Relaxed structures: I-42d AgInS2(101) on I-42d CuAlSe2(103)

3 cells of AgInS2(101) on 2 of CuAlSe2(103), with [13-1] along [3-1-1]; the film is strained by +4.7% and −4.5% in the plane and +0.3% along its normal. The learned potential PET-MAD placed the film on the substrate, for up to three pairs of terminations. DFT then relaxed up to 6 Å on each side of the interface, with the rest of the substrate held and the rest of the film rigid, and the same atoms of each slab alone.

The strained slab of I-42d AgInS2(101) alone (30 Ag, 30 In and 60 S atoms), relaxed in r2SCAN+rVV10:
120
Lattice="2.7877 10.0129 0 -11.1506 0 0 0 0 38.4" pbc="T T F"
S -7.261 2.244 6.72
S -2.616 5.583 6.721
S 2.031 8.92 6.72
Ag -0.239 1.11 7.339
Ag -6.745 4.448 7.338
Ag -2.098 7.786 7.339
Ag -5.181 2.119 8.027
Ag -0.535 5.457 8.025
Ag -7.039 8.793 8.024
S 0.374 3.068 8.485
S -6.131 6.405 8.484
S -1.485 9.743 8.486
In -8.413 2.209 8.872
In -3.768 5.547 8.873
In 0.879 8.885 8.873
S -3.619 3.186 9.654
S 1.027 6.524 9.653
S -5.479 9.86 9.653
In -1.289 2.539 10.287
In -7.794 5.878 10.287
In -3.149 9.215 10.287
S -1.215 0.157 10.898
S -7.72 3.495 10.898
S -3.074 6.832 10.898
Ag -5.339 2.958 11.509
Ag -0.693 6.296 11.509
Ag -7.198 9.633 11.509
S -5.242 0.492 12.266
S -0.595 3.829 12.266
S -7.1 7.167 12.266
Ag -9.37 3.175 12.822
Ag -4.724 6.513 12.822
Ag -0.078 9.851 12.822
S -9.092 0.756 13.615
S -4.446 4.093 13.615
S 0.2 7.431 13.615
In -6.761 0.094 14.186
In -2.115 3.432 14.186
In -8.62 6.769 14.186
S -1.872 1.066 14.854
S -8.376 4.404 14.854
S -3.73 7.741 14.854
In -10.695 0.445 15.479
In -6.049 3.783 15.479
In -1.403 7.12 15.479
S -5.945 1.398 16.12
S -1.299 4.736 16.12
S -7.804 8.073 16.12
Ag -3.564 0.79 16.731
Ag 1.082 4.128 16.731
Ag -5.423 7.466 16.731
S -9.948 1.676 17.488
S -5.302 5.014 17.488
S -0.655 8.351 17.488
Ag -7.572 1.022 18.043
Ag -2.926 4.36 18.043
Ag 1.72 7.697 18.043
S -2.647 1.94 18.836
S -9.152 5.278 18.836
S -4.506 8.616 18.836
In -0.317 1.278 19.407
In -6.821 4.616 19.407
In -2.175 7.954 19.407
S -6.578 2.25 20.075
S -1.932 5.588 20.075
S -8.436 8.926 20.075
In -4.251 1.63 20.7
In 0.395 4.967 20.7
In -6.109 8.305 20.7
S 0.499 2.582 21.341
S -6.005 5.92 21.341
S -1.359 9.258 21.341
Ag -8.27 1.975 21.952
Ag -3.624 5.312 21.952
Ag 1.022 8.65 21.952
S -3.503 2.86 22.709
S 1.143 6.198 22.709
S -5.362 9.536 22.709
Ag -1.127 2.206 23.264
Ag -7.632 5.544 23.264
Ag -2.986 8.882 23.264
S -7.353 3.125 24.057
S -2.707 6.462 24.057
S 1.939 9.8 24.057
In -5.023 2.463 24.628
In -0.377 5.8 24.628
In -6.881 9.138 24.628
S -4.779 0.097 25.296
S -0.133 3.435 25.296
S -6.638 6.772 25.296
In -8.957 2.814 25.922
In -4.311 6.152 25.922
In 0.335 9.489 25.922
S -8.853 0.429 26.562
S -4.207 3.767 26.562
S 0.439 7.104 26.562
Ag -1.84 3.167 27.214
Ag -8.345 6.504 27.214
Ag -3.699 9.842 27.214
S -1.745 0.708 27.934
S -8.25 4.046 27.934
S -3.604 7.383 27.934
Ag -10.496 0.338 28.526
Ag -5.85 3.676 28.526
Ag -1.204 7.014 28.526
S -5.449 1.159 29.143
S -0.803 4.496 29.143
S -7.307 7.834 29.143
In -3.204 0.282 29.941
In -9.708 3.62 29.941
In -5.062 6.958 29.941
In -7.34 0.407 30.466
In -2.694 3.745 30.466
In 1.952 7.083 30.466
S -9.58 1.296 30.706
S -4.934 4.634 30.706
S -0.288 7.972 30.706
S -2.323 1.735 31.68
S -8.827 5.072 31.68
S -4.181 8.41 31.68
